Relaxed structures from a DFT study of Cu on Si's site at the Si core of the basal 90° Shockley partial in SiC (P63mc)

They can include metastable forms and reference structures, such as a clean host or a free molecule. Learned potentials proposed many of the starting structures, and made any amorphous part.

The defect in the dipole's cell (C448CuSi447, net moment 1 μB), relaxed in r2SCAN:
896
Lattice="19.5527 -20.1928 -1.5565 17.7566 20.1928 1.5522 0 0 12.3107" pbc="T T T"
C 8.889 -5.502 -0.065
C 17.571 -17.966 -0.013
Si 19.364 -17.342 -0.008
C 19.45 -15.449 -0.01
Si 15.934 -14.795 -0.009
Si 21.239 -14.824 -0.011
C 15.967 -12.905 -0.011
C 21.281 -12.921 -0.013
Si 14.203 -12.273 -0.012
Si 19.509 -12.288 -0.012
Si 24.851 -12.311 -0.02
C 14.204 -10.4 -0.014
C 19.519 -10.396 -0.012
C 24.864 -10.4 -0.014
Si 12.428 -9.788 -0.016
Si 17.741 -9.765 -0.013
Si 23.083 -9.756 -0.012
Si 28.432 -9.764 -0.015
C 12.412 -7.914 -0.021
C 17.721 -7.873 -0.012
C 23.076 -7.846 -0.01
C 28.442 -7.836 -0.008
Si 8.883 -7.351 -0.037
Si 14.171 -7.281 -0.014
Si 19.491 -7.24 -0.011
Si 24.859 -7.2 -0.009
Si 30.235 -7.214 -0.013
C 14.131 -5.404 -0.01
C 19.439 -5.35 -0.01
C 24.832 -5.289 -0.005
C 30.263 -5.3 -0.013
Si 10.645 -4.885 -0.021
Si 5.407 -4.811 -0.022
Si 15.876 -4.747 -0.008
Si 21.205 -4.705 -0.011
Si 32.081 -4.698 -0.006
Si 26.623 -4.623 0.031
C 10.653 -3.055 -0.01
C 5.488 -2.925 -0.019
C 15.776 -2.856 -0.001
C 21.092 -2.811 -0.016
C 32.165 -2.79 -0.006
Si 13.991 -2.253 0.001
Si 3.788 -2.237 0.011
Si 19.272 -2.198 -0.009
Si 24.669 -2.115 0.006
Si 30.377 -2.137 -0.011
C 13.788 -0.366 0.026
C 19.065 -0.313 -0.009
C 35.999 -0.304 -0.004
C 26.582 -2.694 0.089
C 4.051 -0.345 0.072
Si 5.93 0.244 0.123
Si 11.993 0.229 0.07
Si 27.203 0.549 0.446
Si 9.406 0.205 1.201
C 8.071 -3.026 1.361
Si 25.093 0.541 1.422
C 8.967 2.095 1.412
C 20.226 -17.98 1.534
Si 22.036 -17.362 1.537
C 22.116 -15.466 1.529
C 16.804 -15.432 1.528
Si 23.917 -14.851 1.522
Si 18.581 -14.807 1.528
C 13.324 -12.879 1.527
C 18.621 -12.912 1.527
C 23.951 -12.94 1.521
Si 16.855 -12.28 1.526
Si 22.176 -12.295 1.525
C 11.548 -10.406 1.524
C 16.859 -10.397 1.526
C 22.19 -10.395 1.526
C 27.539 -10.411 1.523
Si 9.772 -9.803 1.52
Si 15.084 -9.774 1.525
Si 20.408 -9.761 1.527
Si 25.759 -9.756 1.525
C 9.765 -7.939 1.509
C 15.063 -7.892 1.524
C 20.392 -7.862 1.528
C 25.762 -7.835 1.529
Si 11.53 -7.322 1.524
Si 16.825 -7.255 1.527
Si 22.168 -7.225 1.528
Si 27.549 -7.192 1.535
C 6.255 -5.454 1.515
C 11.509 -5.462 1.528
C 16.774 -5.37 1.53
C 22.121 -5.33 1.529
C 27.558 -5.275 1.549
Si 8.029 -4.875 1.456
Si 13.243 -4.785 1.528
Si 18.529 -4.725 1.53
Si 23.896 -4.675 1.529
Si 29.384 -4.665 1.539
C 2.885 -2.87 1.542
C 13.169 -2.895 1.54
C 18.417 -2.832 1.531
C 23.785 -2.779 1.526
C 29.457 -2.767 1.546
Si 6.371 -2.357 1.526
Si 11.397 -2.31 1.525
Si 16.614 -2.216 1.539
Si 21.948 -2.174 1.525
Si 33.116 -2.179 1.536
C 21.713 -0.291 1.513
C 33.354 -0.284 1.511
Si 19.908 0.329 1.529
Si 35.158 0.336 1.529
C 14.385 2.178 1.548
C 19.731 2.221 1.536
Si 5.179 2.797 1.544
Si 10.753 2.757 1.514
Si 16.158 2.821 1.543
Si 21.475 2.865 1.532
C 5.246 4.697 1.535
C 10.688 4.659 1.53
C 16.069 4.712 1.54
C 21.398 4.75 1.539
C 31.917 4.78 1.545
Si 7.054 5.307 1.508
Si 12.47 5.314 1.538
Si 17.84 5.355 1.539
Si 23.147 5.407 1.543
Si 28.421 5.463 1.547
C 7.075 7.228 1.526
C 12.443 7.225 1.54
C 17.798 7.251 1.54
C 23.118 7.286 1.542
C 28.424 7.327 1.54
Si 10.654 7.852 1.537
Si 16.013 7.869 1.541
Si 21.341 7.889 1.54
Si 26.649 7.921 1.543
C 10.657 9.77 1.542
C 16.006 9.764 1.543
C 21.328 9.767 1.54
C 26.643 9.781 1.535
Si 14.229 10.401 1.544
Si 19.557 10.397 1.542
Si 24.866 10.386 1.537
C 14.25 12.308 1.548
C 19.57 12.288 1.544
C 24.865 12.254 1.533
Si 16.039 12.929 1.547
Si 21.346 12.9 1.541
C 21.388 14.782 1.543
Si 27.663 -2.097 1.614
C 11.157 -0.42 1.591
C 1.339 -0.316 1.552
C 16.398 -0.33 1.555
Si 3.148 0.303 1.568
Si 14.575 0.285 1.581
Si 29.93 0.393 1.56
C 3.348 2.194 1.551
C 30.082 2.287 1.563
C 24.907 2.394 1.55
Si 31.852 2.896 1.551
Si 26.654 3.005 1.6
C 26.66 4.858 1.571
C 16.093 14.824 1.551
Si 17.889 15.45 1.55
C 18 17.347 1.557
Si 16.25 17.993 1.555
C 6.743 -0.522 1.759
C 28.181 -0.248 1.782
C 8.276 -0.526 2.471
Si 8.808 -2.356 2.905
Si 8.882 -7.337 3.043
C 8.878 -5.477 3.018
Si 10.618 -4.83 3.048
Si 24.68 -2.118 3.04
C 24.388 -0.238 2.995
C 30.824 -0.249 3.039
Si 22.552 0.36 3.042
Si 7.94 2.719 2.971
C 7.952 4.641 3.026
C 17.572 -17.964 3.069
Si 19.363 -17.34 3.071
C 19.449 -15.448 3.068
Si 15.948 -14.779 3.067
Si 21.238 -14.822 3.067
C 15.976 -12.895 3.067
C 21.28 -12.921 3.064
Si 14.207 -12.274 3.067
Si 19.509 -12.287 3.066
Si 24.853 -12.313 3.058
C 14.206 -10.402 3.065
C 19.519 -10.396 3.066
C 24.865 -10.401 3.064
Si 12.431 -9.792 3.062
Si 17.741 -9.766 3.066
Si 23.083 -9.757 3.065
Si 28.432 -9.763 3.065
C 12.418 -7.924 3.058
C 17.72 -7.873 3.066
C 23.076 -7.846 3.067
C 28.442 -7.835 3.075
Si 14.174 -7.282 3.062
Si 19.49 -7.241 3.067
Si 24.858 -7.201 3.068
Si 30.234 -7.209 3.079
C 14.135 -5.405 3.063
C 19.437 -5.351 3.069
C 24.831 -5.291 3.068
C 30.262 -5.292 3.09
Si 5.408 -4.816 3.064
Si 15.876 -4.745 3.069
Si 21.202 -4.706 3.067
Si 32.086 -4.7 3.079
Si 26.621 -4.624 3.074
C 5.494 -2.938 3.073
C 10.575 -2.935 3.055
C 15.774 -2.852 3.076
C 21.086 -2.813 3.065
C 32.182 -2.804 3.086
C 26.569 -2.693 3.075
Si 3.782 -2.247 3.081
Si 13.983 -2.247 3.084
Si 19.27 -2.198 3.07
Si 30.411 -2.113 3.083
C 13.704 -0.365 3.138
C 3.967 -0.349 3.112
C 19.058 -0.314 3.066
C 35.998 -0.302 3.079
Si 5.763 0.241 3.147
Si 0.5 0.322 3.096
Si 17.256 0.312 3.081
Si 32.565 0.361 3.068
C 6.065 2.131 3.068
C 11.664 2.12 3.085
C 17.075 2.204 3.079
C 22.351 2.248 3.076
C 32.71 2.255 3.08
C 27.526 2.383 3.14
Si 13.456 2.782 3.088
Si 18.83 2.843 3.074
Si 24.064 2.937 3.094
Si 34.483 2.872 3.08
Si 29.274 3.004 3.094
C 13.378 4.68 3.079
C 18.743 4.73 3.077
C 24.027 4.808 3.094
C 29.298 4.856 3.08
Si 9.758 5.278 3.064
Si 15.159 5.334 3.08
Si 20.502 5.374 3.077
Si 31.067 5.44 3.083
Si 25.776 5.457 3.099
C 9.757 7.206 3.075
C 15.122 7.238 3.08
C 20.463 7.263 3.079
C 25.766 7.322 3.085
Si 7.976 7.861 3.069
Si 13.333 7.859 3.081
Si 18.683 7.878 3.079
Si 23.991 7.909 3.081
Si 29.308 7.924 3.08
C 13.332 9.765 3.083
C 18.671 9.766 3.081
C 23.981 9.775 3.077
Si 11.553 10.415 3.083
Si 16.898 10.399 3.082
Si 22.209 10.393 3.079
C 11.569 12.338 3.089
C 16.917 12.297 3.085
C 22.215 12.273 3.079
Si 13.366 12.948 3.087
Si 18.698 12.918 3.084
Si 23.989 12.871 3.072
C 13.412 14.848 3.09
C 18.751 14.809 3.087
Si 20.537 15.428 3.085
Si 15.221 15.465 3.091
C 15.327 17.364 3.094
Si 18.908 17.979 3.096
Si 11.823 0.22 3.186
Si 27.876 0.572 3.453
Si 8.338 0.214 4.293
C 8.056 -3.005 4.495
Si 29.972 0.545 4.497
C 8.795 2.081 4.502
C 20.222 -17.978 4.611
Si 22.031 -17.359 4.613
C 22.114 -15.464 4.605
C 16.802 -15.433 4.607
Si 18.58 -14.809 4.608
Si 23.916 -14.85 4.597
C 13.322 -12.885 4.605
C 18.621 -12.913 4.606
C 23.951 -12.939 4.597
Si 16.855 -12.28 4.606
Si 22.176 -12.295 4.603
C 11.549 -10.407 4.601
C 16.859 -10.396 4.606
C 22.189 -10.395 4.604
C 27.538 -10.412 4.6
Si 9.772 -9.804 4.596
Si 15.083 -9.773 4.604
Si 20.408 -9.761 4.605
Si 25.759 -9.755 4.603
C 9.765 -7.941 4.582
C 15.063 -7.889 4.603
C 20.393 -7.86 4.606
C 25.76 -7.831 4.607
Si 11.528 -7.32 4.588
Si 16.825 -7.255 4.605
Si 22.17 -7.223 4.606
Si 27.544 -7.18 4.613
C 6.256 -5.46 4.596
C 11.508 -5.456 4.581
C 16.774 -5.37 4.608
C 22.126 -5.325 4.607
C 27.534 -5.247 4.625
Si 8.02 -4.866 4.555
Si 13.249 -4.797 4.602
Si 18.529 -4.725 4.608
Si 23.903 -4.669 4.605
Si 29.336 -4.604 4.614
C 2.887 -2.864 4.623
C 13.184 -2.917 4.612
C 18.417 -2.832 4.611
C 23.809 -2.766 4.596
C 29.333 -2.626 4.614
Si 11.416 -2.363 4.625
Si 6.375 -2.298 4.609
Si 16.616 -2.216 4.615
Si 21.953 -2.171 4.6
Si 33.127 -2.176 4.616
C 1.351 -0.316 4.646
C 16.414 -0.33 4.621
C 21.698 -0.291 4.579
C 33.368 -0.283 4.616
Si 14.601 0.287 4.639
Si 19.899 0.329 4.6
Si 35.158 0.338 4.623
Si 25.1 0.392 4.581
C 3.362 2.189 4.636
C 14.401 2.18 4.622
C 19.721 2.22 4.614
C 24.953 2.291 4.62
C 30.144 2.397 4.618
Si 10.684 2.684 4.598
Si 5.198 2.782 4.628
Si 16.166 2.824 4.619
Si 21.463 2.866 4.613
Si 31.891 2.941 4.619
C 10.654 4.619 4.61
C 5.252 4.687 4.616
C 16.074 4.713 4.618
C 21.392 4.752 4.616
C 26.656 4.848 4.636
C 31.94 4.812 4.618
Si 7.061 5.293 4.588
Si 12.453 5.294 4.615
Si 17.843 5.356 4.617
Si 23.138 5.421 4.622
Si 28.421 5.456 4.626
C 7.078 7.221 4.604
C 12.435 7.214 4.617
C 17.8 7.251 4.618
C 23.113 7.295 4.62
C 28.423 7.323 4.62
Si 10.652 7.852 4.615
Si 16.015 7.869 4.619
Si 21.338 7.892 4.618
Si 26.648 7.923 4.621
C 10.657 9.77 4.62
C 16.007 9.765 4.621
C 21.326 9.77 4.618
C 26.643 9.782 4.612
Si 14.229 10.403 4.622
Si 19.556 10.398 4.62
Si 24.867 10.389 4.614
C 14.251 12.31 4.625
C 19.569 12.288 4.622
C 24.866 12.259 4.61
Si 16.039 12.929 4.625
Si 21.345 12.9 4.62
C 16.094 14.824 4.628
C 21.386 14.781 4.622
Si 17.89 15.451 4.628
C 18.001 17.349 4.635
Si 16.251 17.994 4.634
Si 27.369 -2.061 4.667
C 6.592 -0.402 4.688
C 26.856 -0.232 4.745
Si 3.174 0.298 4.67
Si 26.661 2.99 4.655
C 11.027 -0.534 4.835
C 9.484 -0.554 5.511
Si 8.974 -2.385 5.969
C 17.565 -17.966 6.149
C 19.448 -15.45 6.147
Si 15.934 -14.794 6.143
Si 21.238 -14.824 6.145
C 15.968 -12.905 6.143
C 21.28 -12.922 6.143
Si 14.204 -12.273 6.143
Si 19.509 -12.288 6.144
Si 24.851 -12.311 6.136
C 14.204 -10.4 6.142
C 19.519 -10.396 6.144
C 24.864 -10.399 6.141
Si 12.428 -9.788 6.14
Si 17.741 -9.765 6.144
Si 23.082 -9.756 6.143
Si 28.432 -9.762 6.14
C 12.412 -7.914 6.135
C 17.721 -7.872 6.144
C 23.075 -7.846 6.145
C 28.441 -7.833 6.147
Si 8.883 -7.351 6.119
Si 14.171 -7.281 6.142
Si 19.491 -7.24 6.145
Si 24.857 -7.199 6.146
Si 30.233 -7.207 6.14
C 8.889 -5.502 6.091
C 14.131 -5.404 6.145
C 19.439 -5.35 6.147
C 30.258 -5.289 6.138
Si 10.645 -4.886 6.135
Si 5.407 -4.811 6.134
Si 15.876 -4.747 6.147
Si 21.205 -4.705 6.146
Si 32.078 -4.69 6.147
C 10.653 -3.055 6.145
C 5.488 -2.924 6.137
C 21.092 -2.809 6.145
C 32.16 -2.786 6.142
Si 19.272 -2.197 6.149
Si 30.373 -2.099 6.136
C 24.245 -0.26 6.103
C 30.673 -0.211 6.09
Si 22.499 0.353 6.13
Si 32.496 0.373 6.128
C 11.69 2.121 6.141
C 22.347 2.248 6.146
Si 7.951 2.723 6.09
Si 24.066 2.936 6.145
C 7.956 4.644 6.125
Si 9.758 5.281 6.144
Si 7.976 7.862 6.147
Si 19.361 -17.343 6.151
C 24.827 -5.289 6.151
Si 26.615 -4.621 6.182
C 15.777 -2.856 6.154
C 26.553 -2.694 6.233
Si 13.991 -2.253 6.157
Si 3.787 -2.237 6.167
Si 24.644 -2.117 6.163
C 13.789 -0.366 6.181
C 4.05 -0.345 6.228
C 19.066 -0.311 6.154
C 35.994 -0.303 6.164
Si 11.993 0.229 6.225
Si 0.489 0.323 6.175
Si 17.249 0.311 6.165
C 6.096 2.14 6.184
C 17.072 2.204 6.161
C 32.699 2.258 6.156
C 27.51 2.376 6.189
Si 13.468 2.794 6.152
Si 18.83 2.841 6.157
Si 34.477 2.87 6.16
Si 29.264 2.961 6.162
C 13.383 4.687 6.154
C 18.743 4.729 6.157
C 24.026 4.807 6.151
C 29.291 4.831 6.163
Si 15.162 5.337 6.155
Si 20.502 5.373 6.157
Si 31.06 5.43 6.157
Si 25.777 5.457 6.167
C 9.758 7.209 6.152
C 15.124 7.239 6.157
C 20.463 7.263 6.158
C 25.766 7.322 6.159
Si 13.334 7.858 6.155
Si 18.683 7.878 6.158
Si 23.991 7.909 6.158
Si 29.309 7.924 6.158
C 13.333 9.764 6.159
C 18.671 9.766 6.159
C 23.981 9.775 6.154
Si 11.555 10.412 6.16
Si 16.898 10.399 6.16
Si 22.209 10.393 6.157
C 11.574 12.33 6.166
C 16.917 12.298 6.163
C 22.215 12.273 6.157
Si 13.368 12.946 6.166
Si 18.698 12.919 6.162
Si 23.99 12.868 6.151
C 13.416 14.846 6.171
C 18.751 14.81 6.166
Si 20.537 15.431 6.164
Si 15.223 15.465 6.169
C 15.333 17.363 6.173
Si 18.909 17.98 6.178
Si 5.929 0.244 6.279
Si 27.177 0.559 6.426
Si 9.406 0.205 7.356
C 8.071 -3.026 7.517
Si 8.029 -4.875 7.611
Si 25.109 0.54 7.553
C 8.967 2.095 7.567
C 20.223 -17.981 7.691
Si 22.034 -17.363 7.693
C 22.115 -15.467 7.685
C 16.795 -15.436 7.684
Si 23.916 -14.852 7.677
Si 18.576 -14.81 7.684
C 13.325 -12.884 7.682
C 18.618 -12.914 7.683
C 23.951 -12.94 7.677
Si 16.852 -12.284 7.682
Si 22.176 -12.296 7.681
C 11.549 -10.408 7.679
C 16.858 -10.4 7.682
C 22.19 -10.395 7.682
C 27.538 -10.41 7.678
Si 9.772 -9.805 7.676
Si 15.083 -9.775 7.681
Si 20.408 -9.761 7.683
Si 25.759 -9.755 7.68
C 9.765 -7.94 7.664
C 15.063 -7.892 7.68
C 20.392 -7.861 7.684
C 25.761 -7.833 7.684
Si 11.529 -7.323 7.679
Si 16.825 -7.256 7.683
Si 22.169 -7.224 7.684
Si 27.547 -7.188 7.69
C 6.256 -5.454 7.67
C 11.509 -5.462 7.683
C 16.774 -5.37 7.686
C 22.122 -5.329 7.686
C 27.555 -5.267 7.702
Si 13.243 -4.786 7.683
Si 18.529 -4.725 7.686
Si 23.897 -4.673 7.69
Si 29.38 -4.658 7.692
C 2.885 -2.87 7.698
C 13.169 -2.895 7.695
C 18.417 -2.832 7.688
C 23.787 -2.777 7.694
C 29.45 -2.762 7.694
Si 6.371 -2.357 7.681
Si 11.397 -2.31 7.68
Si 16.614 -2.216 7.695
Si 21.95 -2.173 7.689
Si 33.102 -2.177 7.689
Si 27.652 -2.078 7.728
C 11.157 -0.42 7.746
C 1.338 -0.317 7.711
C 16.398 -0.331 7.712
C 21.714 -0.29 7.691
C 28.183 -0.276 7.652
C 33.317 -0.28 7.685
Si 3.147 0.303 7.725
Si 14.575 0.285 7.737
Si 19.908 0.329 7.697
Si 35.139 0.337 7.696
Si 29.879 0.415 7.656
C 3.348 2.194 7.708
C 14.385 2.178 7.704
C 19.732 2.221 7.695
C 30.081 2.294 7.693
C 24.918 2.387 7.691
Si 5.178 2.796 7.7
Si 10.753 2.757 7.67
Si 16.158 2.821 7.699
Si 21.477 2.865 7.693
Si 31.846 2.898 7.691
Si 26.666 3.012 7.728
C 5.245 4.697 7.691
C 10.688 4.659 7.685
C 16.069 4.712 7.696
C 21.399 4.75 7.697
C 31.918 4.782 7.696
C 26.657 4.869 7.705
Si 7.054 5.307 7.664
Si 12.47 5.315 7.693
Si 17.84 5.355 7.696
Si 23.15 5.406 7.701
Si 28.423 5.46 7.7
C 7.075 7.229 7.682
C 12.443 7.225 7.695
C 17.798 7.251 7.696
C 23.119 7.286 7.698
C 28.426 7.326 7.696
Si 10.654 7.852 7.693
Si 16.013 7.869 7.697
Si 21.342 7.888 7.697
Si 26.649 7.919 7.699
C 10.657 9.77 7.697
C 16.006 9.764 7.699
C 21.328 9.767 7.696
C 26.643 9.78 7.69
Si 14.229 10.401 7.7
Si 19.557 10.397 7.698
Si 24.867 10.386 7.693
C 14.25 12.308 7.704
C 19.571 12.288 7.7
C 24.865 12.254 7.689
Si 16.039 12.929 7.704
Si 21.346 12.9 7.697
C 16.093 14.824 7.708
C 21.388 14.782 7.699
Si 17.889 15.45 7.707
C 17.999 17.348 7.714
Si 16.249 17.994 7.713
C 6.743 -0.522 7.914
C 8.276 -0.526 8.626
Si 8.808 -2.356 9.06
Si 7.941 2.719 9.127
C 17.56 -17.966 9.223
Si 19.357 -17.342 9.226
C 19.445 -15.45 9.223
Si 15.935 -14.792 9.224
Si 21.236 -14.823 9.222
C 15.969 -12.905 9.222
C 21.278 -12.921 9.22
Si 14.204 -12.277 9.222
Si 19.507 -12.288 9.221
Si 24.853 -12.313 9.213
C 14.205 -10.404 9.221
C 19.519 -10.396 9.222
C 24.866 -10.401 9.219
Si 12.431 -9.793 9.218
Si 17.74 -9.767 9.221
Si 23.084 -9.756 9.221
Si 28.432 -9.762 9.22
C 12.418 -7.925 9.213
C 17.72 -7.874 9.222
C 23.078 -7.844 9.222
C 28.441 -7.834 9.229
Si 8.882 -7.338 9.199
Si 14.173 -7.282 9.217
Si 19.49 -7.241 9.223
Si 24.861 -7.197 9.223
Si 30.234 -7.211 9.231
C 8.878 -5.478 9.174
C 14.134 -5.405 9.218
C 19.437 -5.352 9.225
C 24.838 -5.285 9.225
C 30.26 -5.297 9.242
Si 5.408 -4.817 9.22
Si 10.618 -4.83 9.203
Si 15.876 -4.745 9.224
Si 21.203 -4.707 9.224
Si 32.08 -4.697 9.232
Si 26.63 -4.611 9.234
C 5.494 -2.939 9.228
C 10.575 -2.935 9.21
C 15.773 -2.852 9.231
C 21.087 -2.815 9.225
C 32.165 -2.794 9.238
C 26.596 -2.667 9.241
Si 3.783 -2.247 9.237
Si 13.982 -2.247 9.239
Si 19.27 -2.199 9.228
Si 24.707 -2.115 9.203
Si 30.38 -2.132 9.239
C 19.058 -0.315 9.228
C 35.989 -0.302 9.237
C 24.471 -0.231 9.166
C 30.684 -0.241 9.217
Si 17.256 0.311 9.24
Si 22.59 0.363 9.209
Si 32.506 0.371 9.231
C 6.066 2.131 9.223
C 11.664 2.12 9.241
C 17.076 2.204 9.235
C 22.369 2.248 9.232
C 32.68 2.255 9.237
C 27.516 2.445 9.243
Si 13.455 2.782 9.243
Si 18.832 2.843 9.232
Si 24.088 2.93 9.248
Si 34.467 2.869 9.237
Si 29.243 2.976 9.218
C 7.953 4.641 9.181
C 13.378 4.68 9.235
C 18.744 4.73 9.233
C 24.036 4.802 9.249
C 29.301 4.843 9.235
Si 9.758 5.278 9.22
Si 15.158 5.334 9.236
Si 20.503 5.374 9.234
Si 31.061 5.433 9.233
C 9.757 7.207 9.23
C 15.122 7.238 9.236
C 20.463 7.263 9.235
C 25.77 7.315 9.242
Si 7.976 7.862 9.225
Si 13.333 7.859 9.236
Si 18.684 7.878 9.235
Si 23.995 7.906 9.237
Si 29.309 7.92 9.235
C 13.331 9.766 9.238
C 18.671 9.766 9.236
C 23.983 9.773 9.232
Si 11.552 10.417 9.237
Si 16.898 10.399 9.238
Si 22.211 10.392 9.234
C 11.568 12.34 9.241
C 16.918 12.298 9.241
C 22.216 12.272 9.235
Si 18.698 12.919 9.24
Si 23.99 12.87 9.228
Si 13.364 12.95 9.241
C 18.751 14.809 9.243
C 13.408 14.852 9.245
Si 20.537 15.428 9.24
Si 15.217 15.468 9.245
C 15.318 17.369 9.249
C 13.703 -0.365 9.294
C 3.969 -0.349 9.267
Si 5.764 0.241 9.302
Si 11.823 0.22 9.341
Si 0.496 0.321 9.252
Si 25.787 5.446 9.254
Si 18.907 17.98 9.253
Cu 27.751 0.47 9.44
Si 8.339 0.214 10.448
C 9.766 -7.942 10.737
Si 11.528 -7.321 10.743
C 11.508 -5.456 10.736
Si 8.02 -4.866 10.71
C 8.057 -3.005 10.65
C 21.719 -0.293 10.733
Si 25.237 0.414 10.747
Si 29.938 0.516 10.724
C 8.795 2.081 10.658
Si 7.061 5.293 10.743
C 20.223 -17.979 10.763
Si 22.032 -17.359 10.766
C 22.114 -15.465 10.759
C 16.795 -15.437 10.762
Si 18.577 -14.81 10.763
Si 23.916 -14.85 10.752
C 13.32 -12.89 10.762
C 18.618 -12.914 10.761
C 23.951 -12.939 10.752
Si 16.852 -12.283 10.761
Si 22.176 -12.295 10.757
C 11.549 -10.408 10.756
C 16.858 -10.399 10.76
C 22.19 -10.395 10.759
C 27.538 -10.412 10.755
Si 9.773 -9.806 10.751
Si 15.083 -9.774 10.759
Si 20.408 -9.761 10.76
Si 25.759 -9.755 10.758
C 15.062 -7.89 10.758
C 20.394 -7.86 10.761
C 25.761 -7.832 10.763
Si 16.824 -7.255 10.76
Si 22.172 -7.222 10.761
Si 27.544 -7.183 10.768
C 6.256 -5.46 10.752
C 16.773 -5.37 10.763
C 22.13 -5.324 10.762
C 27.537 -5.251 10.782
Si 13.249 -4.797 10.757
Si 18.528 -4.726 10.763
Si 23.909 -4.667 10.761
Si 29.343 -4.624 10.773
C 2.888 -2.864 10.777
C 13.183 -2.917 10.767
C 18.415 -2.833 10.766
C 23.822 -2.764 10.753
C 29.353 -2.668 10.778
Si 11.416 -2.363 10.78
Si 6.375 -2.298 10.764
Si 16.615 -2.217 10.77
Si 21.963 -2.173 10.756
Si 33.117 -2.179 10.769
Si 27.441 -2.056 10.841
C 6.593 -0.402 10.844
C 1.353 -0.317 10.798
C 16.411 -0.331 10.777
C 33.333 -0.283 10.766
Si 3.175 0.298 10.823
Si 14.6 0.287 10.794
Si 19.91 0.328 10.755
Si 35.144 0.336 10.774
C 3.363 2.188 10.791
C 14.401 2.18 10.777
C 19.73 2.22 10.768
C 24.976 2.293 10.781
C 30.073 2.345 10.781
Si 10.684 2.684 10.753
Si 5.199 2.782 10.783
Si 16.165 2.824 10.774
Si 21.474 2.865 10.767
Si 31.856 2.917 10.776
Si 26.691 2.957 10.803
C 10.654 4.619 10.765
C 5.253 4.687 10.771
C 16.074 4.714 10.773
C 21.397 4.752 10.771
C 26.667 4.834 10.798
C 31.918 4.79 10.776
Si 12.453 5.295 10.77
Si 17.842 5.356 10.772
Si 23.145 5.417 10.775
Si 28.425 5.445 10.78
C 7.078 7.221 10.759
C 12.435 7.214 10.772
C 17.8 7.252 10.773
C 23.115 7.292 10.775
C 28.427 7.316 10.776
Si 10.652 7.853 10.77
Si 16.014 7.87 10.774
Si 21.34 7.891 10.773
Si 26.652 7.916 10.777
C 10.657 9.771 10.774
C 16.006 9.765 10.776
C 21.327 9.769 10.773
C 26.644 9.777 10.768
Si 14.229 10.403 10.776
Si 19.556 10.397 10.775
Si 24.868 10.387 10.77
C 14.25 12.311 10.779
C 19.57 12.288 10.777
C 24.867 12.257 10.766
Si 16.039 12.93 10.779
Si 21.345 12.899 10.775
C 16.092 14.826 10.782
C 21.387 14.78 10.777
Si 17.889 15.451 10.783
C 17.998 17.35 10.79
Si 16.246 17.994 10.789
C 11.026 -0.534 10.99
C 27.087 -0.226 11.08
C 9.483 -0.554 11.667
Si 8.974 -2.385 12.125
C 24.303 -0.252 12.24
Si 7.952 2.723 12.246
C 30.629 -0.237 12.267
Si 0.492 0.322 12.324
Si 17.249 0.311 12.317
Si 22.534 0.354 12.27
Si 32.497 0.37 12.295
C 6.096 2.14 12.339
C 11.69 2.121 12.296
C 17.073 2.204 12.314
C 22.359 2.247 12.3
C 32.68 2.252 12.312
Si 13.467 2.794 12.307
Si 18.831 2.841 12.309
Si 24.077 2.937 12.302
Si 34.47 2.867 12.315
Si 29.244 2.951 12.35
C 7.956 4.644 12.281
C 13.383 4.687 12.31
C 18.743 4.729 12.311
C 24.031 4.806 12.307
C 29.289 4.82 12.324
Si 9.758 5.282 12.299
Si 15.161 5.337 12.31
Si 20.503 5.373 12.31
Si 25.785 5.445 12.327
Si 31.055 5.424 12.319
C 9.758 7.209 12.307
C 15.124 7.239 12.312
C 20.463 7.263 12.312
C 25.769 7.314 12.317
Si 7.976 7.861 12.302
Si 13.334 7.858 12.31
Si 18.683 7.878 12.313
Si 23.994 7.905 12.313
Si 29.308 7.922 12.312
C 13.333 9.763 12.313
C 18.671 9.766 12.314
C 23.983 9.773 12.309
Si 11.555 10.411 12.314
Si 16.898 10.399 12.315
Si 22.21 10.392 12.312
C 11.574 12.328 12.32
C 16.917 12.298 12.318
C 22.216 12.272 12.312
Si 13.367 12.946 12.32
Si 18.698 12.919 12.317
Si 23.99 12.867 12.306
C 13.414 14.848 12.324
C 18.751 14.81 12.32
Si 20.537 15.431 12.319
Si 15.221 15.465 12.323
C 15.326 17.366 12.327
Si 18.909 17.98 12.332
C 27.504 2.366 12.396
